Relaxed structures from a DFT study of these cases:
- N on O's site near the interface of amorphous HfO2 on amorphous InGaZn4O7
- N on O's site with added H near the interface of amorphous HfO2 on amorphous InGaZn4O7

They can include metastable forms and reference structures, such as a clean host or a free molecule. Learned potentials proposed many of the starting structures, and made any amorphous part.

A periodic cell (Ga11HHf40In11NO156Zn44, charge +2), relaxed in r2SCAN:
264
Lattice="11 0 0 0 11 0 0 0 26.5684" pbc="T T T"
O 4.403 8.607 0.117
O 10.944 7.115 0.56
O 2.952 6.467 0.655
In 1.427 2.531 0.85
O 6.744 8.944 0.95
O 9.696 9.485 0.896
Zn 0.113 10.796 1.045
Zn 7.333 7.096 1.129
O 6.169 5.538 1.322
O 1.884 9.989 1.269
Zn 5.919 1.784 1.437
Zn 2.859 8.367 1.431
O 1.27 4.489 1.471
O 5.184 10.974 1.503
In 7.974 10.484 1.629
O 10.832 1.566 2.029
Zn 4.412 6.013 1.978
Zn 3.315 0.065 2.081
Zn 10.141 7.917 2.192
O 7.777 1.434 2.314
O 2.613 1.85 2.45
Zn 5.506 9.131 2.544
O 5.38 3.241 2.556
O 8.875 4.119 2.69
Zn 6.91 4.359 2.715
Ga 9.277 2.353 2.79
O 8.396 7.253 2.779
O 4.199 7.796 2.867
Zn 1.446 5.184 3.214
O 3.441 5.408 3.603
O 0.093 6.52 3.638
O 7.013 9.95 3.591
Zn 0.976 1.834 3.711
In 3.705 3.213 3.723
O 10.243 9.181 3.913
O 3.97 10.564 3.943
In 9.022 5.732 4.12
Zn 5.75 0.247 4.364
O 1.693 3.531 4.413
O 9.941 1.87 4.525
O 7.069 4.868 4.625
Ga 3.584 7.025 4.624
O 2.173 8.36 4.555
Zn 8.196 8.774 4.58
Zn 10.146 10.937 4.748
Ga 0.389 7.961 4.762
O 5.002 2.067 5.013
O 1.28 0.309 5.068
Ga 2.736 10.037 5.14
Zn 6.359 3.345 5.493
O 8.239 7.19 5.678
O 5.045 7.374 5.692
O 10.035 4.985 5.847
Zn 1.046 4.708 5.901
O 8.808 10.326 6.047
Zn 9.551 3.104 6.074
Zn 6.509 6.132 6.103
O 2.392 6.113 6.233
O 5.946 10.843 6.367
Ga 1.152 1.362 6.638
O 0.073 7.924 6.568
O 7.764 2.397 6.713
Zn 5.346 8.966 6.739
Zn 4.637 1.322 6.755
Ga 7.629 0.47 6.901
O 0.476 3.046 6.9
O 5.34 4.508 6.874
O 3.299 9.488 6.857
In 9.454 6.571 7.333
O 2.821 1.118 7.386
Zn 10.226 9.558 7.38
Zn 3.695 5.308 7.479
Zn 1.983 7.692 7.531
H 10.023 0.964 7.556
N 10.871 0.411 7.679
O 7.617 5.521 7.966
O 6.348 8.337 8.34
In 6.573 3.657 8.424
O 5.213 2.022 8.493
Ga 2.712 10.465 8.451
O 7.708 0.27 8.722
Zn 0.643 3.889 8.711
O 10.682 5.57 8.73
O 3.46 6.924 8.836
O 9.396 8.383 8.752
O 1.407 9.176 8.763
O 2.614 4.161 8.877
Zn 3.317 2.377 9.223
Zn 4.643 8.348 9.443
Ga 0.273 0.93 9.479
Zn 5.768 0.552 9.601
In 6.748 6.464 9.611
O 4.22 10.249 9.585
O 2.078 0.783 9.827
O 10.716 2.613 9.846
In 7.713 9.348 9.795
O 5.345 4.905 10.023
In 10.944 8.958 10.303
Zn 8.291 1.357 10.433
O 7.375 3.121 10.401
In 3.286 5.525 10.442
O 10.129 10.901 10.443
Ga 10.296 5.925 10.466
O 8.439 6.126 10.879
O 6.052 8.008 10.857
O 0.567 7.127 11.04
O 4.084 2.11 11.054
O 6.915 10.996 11.08
Zn 5.587 3.372 11.367
O 8.941 8.876 11.505
In 3.341 10.991 11.514
Zn 8.427 4.272 11.636
O 10.425 4.573 11.736
Zn 10.776 2.644 11.796
O 1.604 9.803 11.917
O 2.301 4.596 12.077
O 3.717 6.9 12.096
Zn 2.065 7.96 12.169
O 9.086 1.613 12.304
Zn 9.427 10.632 12.27
Zn 2.756 2.674 12.407
Zn 8.306 7.388 12.543
Ga 5.174 7.956 12.573
O 4.733 9.762 12.593
Zn 6.418 10.789 12.934
O 1.03 1.831 12.986
Zn 0.577 5.447 13.077
O 5.153 4.02 13.169
O 6.55 7.035 13.422
O 3.694 0.938 13.465
O 8.188 4.114 13.566
Zn 3.501 5.139 13.601
Zn 1.063 10.876 13.684
O 6.543 1.619 13.781
O 1.39 7.121 13.774
Ga 8.275 2.283 13.869
O 9.551 6.669 13.879
O 10.225 9.983 13.897
Zn 6.491 5.095 13.977
Zn 10.743 8.127 14.317
O 7.173 9.593 14.286
O 2.969 3.207 14.391
O 10.947 4.272 14.642
Zn 4.093 10.263 14.58
Hf 4.823 2.25 14.688
O 4.521 8.229 14.717
O 2.197 9.737 14.876
Hf 1.147 2.696 14.996
O 9.322 1.533 15.186
Hf 9.289 5.26 15.333
O 3.122 5.765 15.428
Hf 2.581 7.722 15.41
Hf 8.748 10.334 15.377
Hf 6.525 7.849 15.525
O 0.982 0.863 15.622
O 7.272 5.899 15.616
O 4.767 0.677 16.001
O 5.124 3.767 16.042
O 0.642 7.976 16.146
O 8.481 8.349 16.116
O 8.209 3.764 16.236
O 7.531 0.474 16.539
O 10.238 10.019 16.66
O 1.863 3.314 16.819
Hf 1.314 10.271 16.867
O 5.376 6.557 17.013
O 5.881 9.096 17.012
Hf 3.408 4.647 17.116
O 9.828 6.015 17.124
Hf 8.742 2.067 17.214
O 2.903 8.763 17.184
Hf 6.613 4.721 17.377
Hf 10.104 8.019 17.469
Hf 5.844 0.061 17.658
O 1.958 0.678 18.1
O 10.262 3.499 18.078
Hf 4.472 7.92 18.186
O 10.162 1.024 18.31
O 7.25 2.855 18.324
O 2.974 6.221 18.328
Hf 0.93 2.293 18.524
O 4.897 4.263 18.505
O 0.346 9.366 18.649
O 7.699 5.823 18.759
O 8.762 8.64 18.93
O 7.496 0.262 19.001
O 4.724 9.873 18.97
O 5.096 1.482 19.211
O 2.319 3.782 19.245
Hf 9.585 5.1 19.192
O 0.271 6.805 19.322
Hf 9.358 10.579 19.572
O 5.63 7.397 19.828
Hf 4.188 3.216 20.086
Hf 1.848 5.66 20.088
Hf 7.205 1.972 20.281
Hf 7.661 7.638 20.278
O 8.646 3.622 20.382
Hf 1.074 8.762 20.378
O 0.633 1.974 20.527
O 2.749 7.556 20.637
O 2.401 10.291 20.605
Hf 4.362 10.956 20.567
O 8.976 1.114 20.841
O 10.949 4.649 20.752
O 8.974 6.367 20.975
O 5.905 3.385 21.115
O 10.877 10.329 21.06
O 3.34 1.653 21.2
O 3.595 4.999 21.2
O 8.351 9.503 21.296
O 6.176 0.505 21.43
Hf 10.014 2.725 21.568
Hf 4.696 7.352 21.663
Hf 1.586 0.706 21.862
O 4.73 9.416 21.89
O 6.724 7.946 22.15
O 10.97 7.964 22.064
O 1.411 5.915 22.322
Hf 10.24 5.888 22.481
O 5.786 5.858 22.644
O 7.893 2.523 22.709
Hf 6.637 9.999 22.673
Hf 9.923 9.838 22.866
O 10.836 1.144 22.964
O 1.75 3.226 22.961
Hf 6.531 4.031 22.959
Hf 2.963 4.673 23.143
O 1.588 9.724 23.057
O 10.329 3.921 23.21
O 3.586 7.247 23.366
O 8.3 5.433 23.509
Hf 1.559 7.698 23.463
O 4.631 3.469 23.633
O 8.304 10.855 23.57
O 2.364 0.972 23.819
O 8.864 8.22 23.772
Hf 7.117 7.066 24.1
O 5.745 0.612 24.245
Hf 0.56 2.457 24.492
O 10.98 6.714 24.489
O 6.093 8.886 24.491
Hf 7.745 1.446 24.663
Hf 4.056 1.867 24.843
O 10.761 9.682 24.792
Zn 9.131 4.091 24.863
O 2.469 5.649 24.864
O 7.17 3.533 24.994
O 9.53 2.132 25.13
Hf 1.837 10.411 25.079
O 5.611 6.094 25.258
O 2.157 8.383 25.285
Hf 3.913 7.131 25.479
O 2.424 2.896 25.607
O 0.001 4.091 25.735
Hf 9.851 8.089 25.66
O 3.689 0.029 25.771
O 8.161 7.027 25.931
O 0.785 0.905 26.048
Hf 5.573 10.166 26.049
O 7.317 0.334 26.324
Zn 5.923 4.408 26.275
O 5.166 2.605 26.38
Hf 1.087 5.65 26.4

A periodic cell (Ga11HHf40In11NO156Zn44), relaxed in r2SCAN:
264
Lattice="11 0 0 0 11 0 0 0 26.5684" pbc="T T T"
O 4.395 8.62 0.115
O 2.956 6.476 0.645
O 10.951 7.124 0.569
In 1.451 2.543 0.84
O 6.776 8.976 0.893
O 9.712 9.501 0.894
Zn 0.135 10.806 1.046
Zn 7.337 7.117 1.115
O 6.172 5.557 1.316
Zn 5.888 1.809 1.433
Zn 2.846 8.377 1.393
O 1.863 9.984 1.413
O 1.29 4.503 1.483
O 5.165 10.992 1.5
In 7.979 10.522 1.583
O 10.845 1.59 2.021
Zn 4.411 6.004 1.95
Zn 3.316 0.076 2.122
Zn 10.168 7.938 2.2
O 7.782 1.456 2.309
O 2.618 1.874 2.46
Zn 5.523 9.166 2.468
O 5.375 3.267 2.573
O 8.886 4.132 2.691
Zn 6.913 4.375 2.7
Ga 9.285 2.366 2.779
O 8.415 7.272 2.791
O 4.231 7.819 2.826
Zn 1.452 5.194 3.236
O 3.439 5.451 3.622
O 7.019 9.961 3.555
Zn 0.982 1.85 3.708
In 3.714 3.231 3.733
O 0.098 6.52 3.675
O 10.267 9.177 3.935
O 3.987 10.562 3.969
In 9.026 5.724 4.128
Zn 5.771 0.239 4.371
O 1.702 3.541 4.439
Zn 8.18 8.704 4.45
O 9.947 1.872 4.515
Ga 3.662 7.109 4.53
O 7.066 4.901 4.625
O 2.192 8.347 4.611
Zn 10.143 10.942 4.726
Ga 0.398 7.953 4.809
O 1.301 0.319 5.042
O 5.008 2.073 5.018
Ga 2.747 10.046 5.157
Zn 6.336 3.383 5.472
O 8.26 7.211 5.685
O 5.04 7.399 5.699
Zn 1.015 4.653 5.945
O 10.017 4.941 5.863
O 8.737 10.407 5.986
Zn 9.535 3.051 6.097
Zn 6.511 6.156 6.104
O 2.281 6.06 6.37
O 5.949 10.862 6.378
Ga 1.151 1.299 6.648
O 0.026 7.956 6.604
O 7.735 2.434 6.728
Zn 4.639 1.334 6.755
Zn 5.347 8.991 6.761
Ga 7.613 0.53 6.927
O 0.419 2.947 6.933
O 5.331 4.514 6.883
O 3.324 9.546 6.877
In 9.458 6.53 7.327
Zn 9.859 9.52 7.294
O 2.841 1.162 7.417
Zn 3.681 5.287 7.481
Zn 1.935 7.609 7.604
N 0.103 0.103 7.682
H 0.729 10.295 7.826
O 7.618 5.52 7.972
In 6.571 3.658 8.422
O 6.339 8.337 8.351
O 5.237 2.017 8.497
Ga 2.777 10.472 8.492
O 7.726 0.253 8.734
Zn 0.64 3.855 8.722
O 10.686 5.545 8.736
O 9.353 8.358 8.776
O 2.597 4.132 8.91
O 3.51 6.88 8.864
O 1.563 9.071 8.882
Zn 3.315 2.352 9.222
Ga 0.242 0.886 9.42
Zn 4.637 8.338 9.471
In 6.749 6.457 9.617
O 4.265 10.252 9.624
Zn 5.776 0.587 9.655
O 2.063 0.755 9.847
O 10.669 2.555 9.806
In 7.678 9.339 9.84
O 5.367 4.883 10.039
In 10.946 8.94 10.29
Zn 8.325 1.349 10.418
O 7.387 3.102 10.399
O 10.128 10.875 10.441
In 3.308 5.495 10.459
Ga 10.29 5.904 10.471
O 8.44 6.101 10.887
O 6.066 7.993 10.872
O 4.103 2.089 11.042
O 6.936 0.001 11.106
O 0.544 7.112 11.053
Zn 5.601 3.346 11.374
O 8.941 8.855 11.513
In 3.337 10.978 11.546
Zn 8.431 4.245 11.639
O 10.437 4.531 11.717
Zn 10.786 2.6 11.767
O 1.599 9.785 11.934
O 2.3 4.586 12.084
O 3.723 6.89 12.095
Zn 2.067 7.943 12.166
O 9.095 1.598 12.309
Zn 9.418 10.614 12.273
Zn 2.764 2.66 12.4
Zn 8.311 7.372 12.555
Ga 5.172 7.947 12.601
O 4.735 9.743 12.591
O 1.038 1.812 12.97
Zn 6.397 10.785 12.957
Zn 0.573 5.43 13.075
O 5.153 4.008 13.169
O 6.56 7.018 13.426
O 3.726 0.939 13.465
O 8.189 4.099 13.563
Zn 3.493 5.116 13.618
Zn 1.056 10.852 13.689
O 6.553 1.615 13.794
O 1.398 7.104 13.773
Ga 8.287 2.269 13.881
O 9.564 6.647 13.878
O 10.222 9.96 13.895
Zn 6.491 5.08 13.983
Zn 10.754 8.108 14.335
O 7.181 9.583 14.29
O 2.961 3.204 14.397
O 10.94 4.255 14.634
Zn 4.091 10.261 14.608
Hf 4.815 2.236 14.686
O 4.533 8.201 14.713
O 2.198 9.717 14.879
Hf 1.146 2.681 14.986
O 9.334 1.52 15.196
Hf 9.288 5.245 15.342
O 3.119 5.752 15.438
Hf 2.589 7.708 15.416
Hf 8.759 10.315 15.389
Hf 6.525 7.838 15.537
O 0.995 0.845 15.602
O 7.274 5.885 15.616
O 4.769 0.684 16.023
O 5.111 3.764 16.043
O 8.482 8.334 16.122
O 8.202 3.745 16.229
O 0.658 7.928 16.156
O 7.54 0.458 16.546
O 10.264 9.985 16.641
O 1.842 3.303 16.811
Hf 1.326 10.267 16.869
O 5.388 6.565 17.017
O 5.883 9.099 17.015
Hf 3.392 4.629 17.124
O 9.825 6.011 17.119
Hf 8.737 2.059 17.235
O 2.916 8.766 17.182
Hf 6.61 4.71 17.38
Hf 10.121 8.013 17.48
Hf 5.849 0.067 17.67
O 1.956 0.685 18.09
O 10.255 3.504 18.07
Hf 4.477 7.918 18.193
O 10.165 1.019 18.299
O 7.25 2.862 18.338
O 2.975 6.222 18.318
Hf 0.915 2.293 18.517
O 4.892 4.266 18.504
O 7.694 5.811 18.741
O 0.366 9.364 18.651
O 8.765 8.658 18.923
O 7.5 0.288 19.009
O 4.73 9.875 18.973
O 5.09 1.486 19.21
O 2.318 3.793 19.221
Hf 9.577 5.105 19.185
O 0.264 6.807 19.3
Hf 9.36 10.6 19.576
O 5.636 7.409 19.834
Hf 4.189 3.223 20.091
Hf 1.839 5.663 20.085
Hf 7.211 1.987 20.324
Hf 7.664 7.676 20.294
O 8.652 3.634 20.386
Hf 1.078 8.775 20.393
O 0.633 1.987 20.52
O 2.75 7.559 20.618
O 2.398 10.306 20.591
Hf 4.359 10.966 20.564
O 10.949 4.66 20.745
O 8.987 1.119 20.85
O 8.98 6.392 20.941
O 5.897 3.413 21.111
O 10.877 10.338 21.059
O 3.337 1.664 21.195
O 3.567 4.989 21.198
O 8.349 9.511 21.29
O 6.166 0.513 21.432
Hf 10.017 2.739 21.572
Hf 4.691 7.366 21.672
Hf 1.583 0.72 21.857
O 4.719 9.432 21.888
O 10.954 7.973 22.069
O 6.715 7.968 22.158
O 1.403 5.931 22.32
Hf 10.215 5.889 22.474
O 7.851 2.53 22.669
O 5.737 5.875 22.651
Hf 6.608 10.023 22.705
O 1.722 3.227 22.937
Hf 9.898 9.865 22.863
O 10.832 1.145 22.953
Hf 6.537 4.061 22.977
O 1.605 9.719 23.031
Hf 2.938 4.655 23.141
O 10.3 3.936 23.213
O 8.276 5.482 23.444
O 3.569 7.306 23.366
Hf 1.536 7.7 23.474
O 4.618 3.473 23.627
O 8.286 10.882 23.558
O 2.354 0.985 23.802
O 8.84 8.262 23.791
Hf 7.113 7.071 24.1
O 5.725 0.596 24.236
Hf 0.532 2.464 24.491
O 10.955 6.717 24.495
O 6.063 8.887 24.495
Hf 7.757 1.504 24.649
O 2.453 5.682 24.847
O 10.761 9.688 24.77
Hf 4.058 1.882 24.857
Zn 9.136 4.14 24.907
O 7.178 3.574 24.975
Hf 1.832 10.427 25.035
O 9.541 2.098 25.113
O 5.601 6.11 25.257
O 2.131 8.401 25.3
Hf 3.917 7.159 25.461
O 2.394 2.925 25.577
Hf 9.844 8.1 25.66
O 3.663 0.027 25.768
O 10.985 4.106 25.754
O 8.186 6.995 25.919
Hf 5.566 10.189 26.046
O 0.809 0.899 26.057
O 7.293 0.389 26.311
Zn 5.909 4.4 26.271
O 5.101 2.61 26.381
Hf 1.088 5.657 26.401

A periodic cell (Ga11HHf40In11NO156Zn44), relaxed in r2SCAN:
264
Lattice="11 0 0 0 11 0 0 0 26.5684" pbc="T T T"
O 4.4 8.624 0.103
O 2.962 6.47 0.645
O 10.963 7.134 0.578
In 1.458 2.565 0.829
O 6.767 8.976 0.907
O 9.717 9.5 0.929
Zn 0.134 10.82 1.016
Zn 7.306 7.121 1.082
O 6.155 5.578 1.322
Zn 2.829 8.38 1.343
O 5.162 0.015 1.483
Zn 5.813 1.856 1.471
O 1.285 4.521 1.487
O 1.839 9.975 1.461
In 7.972 10.541 1.558
O 10.804 1.612 1.965
Zn 4.377 5.965 1.977
Zn 3.306 0.083 2.113
Zn 10.231 7.962 2.219
O 7.704 1.471 2.287
O 2.599 1.873 2.46
O 5.249 3.367 2.538
Zn 5.489 9.21 2.454
O 8.806 4.116 2.637
Ga 9.232 2.355 2.729
Zn 6.833 4.396 2.739
O 8.445 7.233 2.771
O 4.205 7.842 2.802
Zn 1.479 5.211 3.241
O 7.052 9.961 3.535
Zn 0.925 1.855 3.652
O 3.425 5.492 3.698
O 0.115 6.541 3.676
In 3.683 3.19 3.825
O 4.016 10.554 3.944
In 9.057 5.663 4.045
O 10.245 9.146 4.017
Zn 5.824 0.27 4.348
Zn 8.131 8.568 4.25
O 9.889 1.865 4.449
O 1.647 3.533 4.405
Ga 3.683 7.197 4.503
O 7.071 4.991 4.65
Zn 10.184 10.943 4.748
O 2.196 8.384 4.798
Ga 0.401 7.92 4.893
O 1.279 0.391 5.02
O 5.101 2.06 4.977
Ga 2.733 10.147 5.144
Zn 6.319 3.44 5.512
O 5.008 7.501 5.713
O 9.943 4.894 5.785
O 8.204 7.416 5.836
Zn 0.964 4.547 5.95
Zn 9.485 2.976 6.063
Zn 6.45 6.226 6.142
O 9.05 10.666 6.285
O 6.098 10.868 6.321
O 2.144 5.919 6.5
Ga 1.323 1.478 6.611
O 10.896 7.801 6.644
Zn 4.596 1.176 6.726
O 7.715 2.491 6.767
Zn 5.324 9.092 6.783
O 5.344 4.575 6.895
O 3.461 10.106 6.871
Ga 7.651 0.613 7.02
O 0.26 2.95 6.958
Zn 9.155 8.92 6.961
O 2.947 2.051 7.092
In 9.45 6.279 7.337
H 0.076 10.492 7.361
Zn 3.629 5.168 7.511
N 0.757 0.116 7.775
Zn 1.665 7.221 7.855
O 7.625 5.463 7.996
O 6.276 8.336 8.333
O 5.284 1.948 8.454
In 6.536 3.632 8.453
Ga 2.459 10.301 8.509
Zn 0.689 3.825 8.746
O 7.689 0.251 8.802
O 10.821 5.595 8.776
O 9.139 8.215 8.77
O 3.525 6.783 8.862
O 2.592 4.152 9.026
O 1.547 8.753 9.01
Zn 3.357 2.351 9.112
Ga 0.327 0.898 9.44
Zn 4.551 8.294 9.449
In 6.763 6.47 9.608
O 4.135 10.172 9.591
Zn 5.633 0.556 9.693
O 2.161 0.799 9.814
O 10.699 2.546 9.818
In 7.539 9.357 9.872
O 5.413 4.873 10.058
In 10.743 8.847 10.109
Zn 8.253 1.318 10.448
O 7.399 3.096 10.421
O 10.166 10.839 10.353
In 3.366 5.476 10.517
Ga 10.29 5.878 10.512
O 8.439 6.082 10.891
O 6.032 7.985 10.856
O 4.142 2.099 11.004
O 6.826 0.02 11.127
O 0.401 7.175 11.151
Zn 5.625 3.324 11.396
O 8.872 8.892 11.484
In 3.367 10.979 11.521
Zn 8.432 4.236 11.649
O 10.45 4.514 11.742
Zn 10.797 2.59 11.771
O 1.635 9.875 11.989
O 2.325 4.584 12.142
O 3.679 6.956 12.054
Zn 2.003 8.008 12.109
Zn 9.527 10.597 12.223
O 9.111 1.56 12.289
Zn 2.8 2.645 12.394
Zn 8.312 7.386 12.545
Ga 5.15 7.947 12.596
O 4.737 9.745 12.626
O 1.054 1.839 12.985
Zn 6.398 10.783 12.99
Zn 0.613 5.432 13.083
O 5.165 4.01 13.183
O 3.765 0.973 13.444
O 6.553 7.019 13.408
O 8.21 4.088 13.571
Zn 3.497 5.08 13.679
Zn 1.09 10.862 13.694
O 6.578 1.618 13.806
O 1.416 7.128 13.756
Ga 8.312 2.255 13.865
O 9.547 6.661 13.881
O 10.234 9.959 13.886
Zn 6.513 5.086 13.972
Zn 10.764 8.106 14.311
O 7.186 9.573 14.301
O 2.98 3.193 14.435
O 10.962 4.279 14.647
Zn 4.098 10.269 14.592
Hf 4.838 2.235 14.695
O 4.539 8.183 14.722
O 2.222 9.739 14.913
Hf 1.154 2.688 14.991
O 9.354 1.526 15.191
Hf 9.301 5.254 15.342
Hf 2.591 7.717 15.402
Hf 8.773 10.316 15.377
O 3.112 5.756 15.467
Hf 6.53 7.839 15.526
O 1.002 0.855 15.614
O 7.281 5.888 15.609
O 4.785 0.677 16.021
O 5.123 3.769 16.057
O 0.658 7.934 16.145
O 8.492 8.338 16.123
O 8.219 3.757 16.239
O 7.556 0.46 16.541
O 10.271 9.995 16.635
O 1.844 3.308 16.828
Hf 1.335 10.269 16.873
O 5.4 6.554 17.023
O 5.893 9.092 17.012
Hf 3.401 4.624 17.14
O 9.833 6.015 17.128
Hf 8.752 2.062 17.226
O 2.912 8.745 17.195
Hf 6.617 4.712 17.377
Hf 10.12 8.022 17.464
Hf 5.865 0.058 17.665
O 1.969 0.681 18.1
O 10.265 3.505 18.077
Hf 4.485 7.912 18.186
O 10.174 1.02 18.299
O 7.261 2.853 18.335
O 2.993 6.211 18.346
Hf 0.926 2.29 18.517
O 4.907 4.26 18.516
O 0.358 9.368 18.651
O 7.701 5.816 18.751
O 8.77 8.652 18.921
O 7.509 0.273 19.008
O 4.739 9.869 18.968
O 5.103 1.48 19.211
O 2.331 3.783 19.235
Hf 9.585 5.101 19.186
O 0.292 6.815 19.326
Hf 9.373 10.593 19.568
O 5.638 7.402 19.834
Hf 4.202 3.214 20.094
Hf 1.856 5.657 20.094
Hf 7.22 1.977 20.312
Hf 7.67 7.66 20.279
O 8.657 3.63 20.386
Hf 1.078 8.756 20.385
O 0.637 1.981 20.521
O 2.754 7.552 20.645
O 2.406 10.291 20.593
Hf 4.366 10.956 20.56
O 8.995 1.113 20.844
O 10.954 4.655 20.75
O 8.992 6.388 20.943
O 5.911 3.401 21.115
O 10.886 10.327 21.057
O 3.345 1.653 21.191
O 3.585 4.984 21.211
O 8.361 9.503 21.29
O 6.176 0.506 21.429
Hf 10.02 2.732 21.57
Hf 4.7 7.357 21.671
Hf 1.59 0.712 21.845
O 4.733 9.422 21.884
O 10.964 7.962 22.076
O 6.73 7.956 22.151
O 1.412 5.918 22.331
Hf 10.226 5.881 22.47
O 7.872 2.526 22.674
O 5.753 5.87 22.659
Hf 6.628 10.011 22.687
O 1.73 3.217 22.929
Hf 9.911 9.859 22.86
O 10.842 1.134 22.954
Hf 6.55 4.054 22.975
O 1.599 9.71 23.034
Hf 2.947 4.642 23.145
O 10.313 3.927 23.217
O 8.293 5.476 23.447
O 3.587 7.311 23.374
Hf 1.552 7.689 23.472
O 8.297 10.879 23.546
O 4.631 3.467 23.625
O 2.371 0.978 23.79
O 8.855 8.256 23.791
Hf 7.127 7.067 24.09
O 5.728 0.599 24.236
Hf 0.54 2.461 24.482
O 10.97 6.715 24.509
O 6.08 8.886 24.489
Hf 7.771 1.499 24.638
Hf 4.067 1.876 24.85
O 2.466 5.682 24.846
O 10.76 9.698 24.786
Zn 9.145 4.133 24.908
O 7.186 3.57 24.977
Hf 1.836 10.425 25.018
O 9.552 2.093 25.118
O 5.619 6.111 25.261
O 2.134 8.399 25.305
Hf 3.933 7.152 25.458
O 2.402 2.93 25.563
Hf 9.856 8.099 25.659
O 3.664 0.023 25.766
O 10.998 4.102 25.758
O 8.197 6.999 25.919
Hf 5.572 10.193 26.027
O 0.831 0.901 26.05
O 7.319 0.352 26.276
Zn 5.918 4.402 26.272
O 5.105 2.613 26.377
Hf 1.093 5.665 26.393
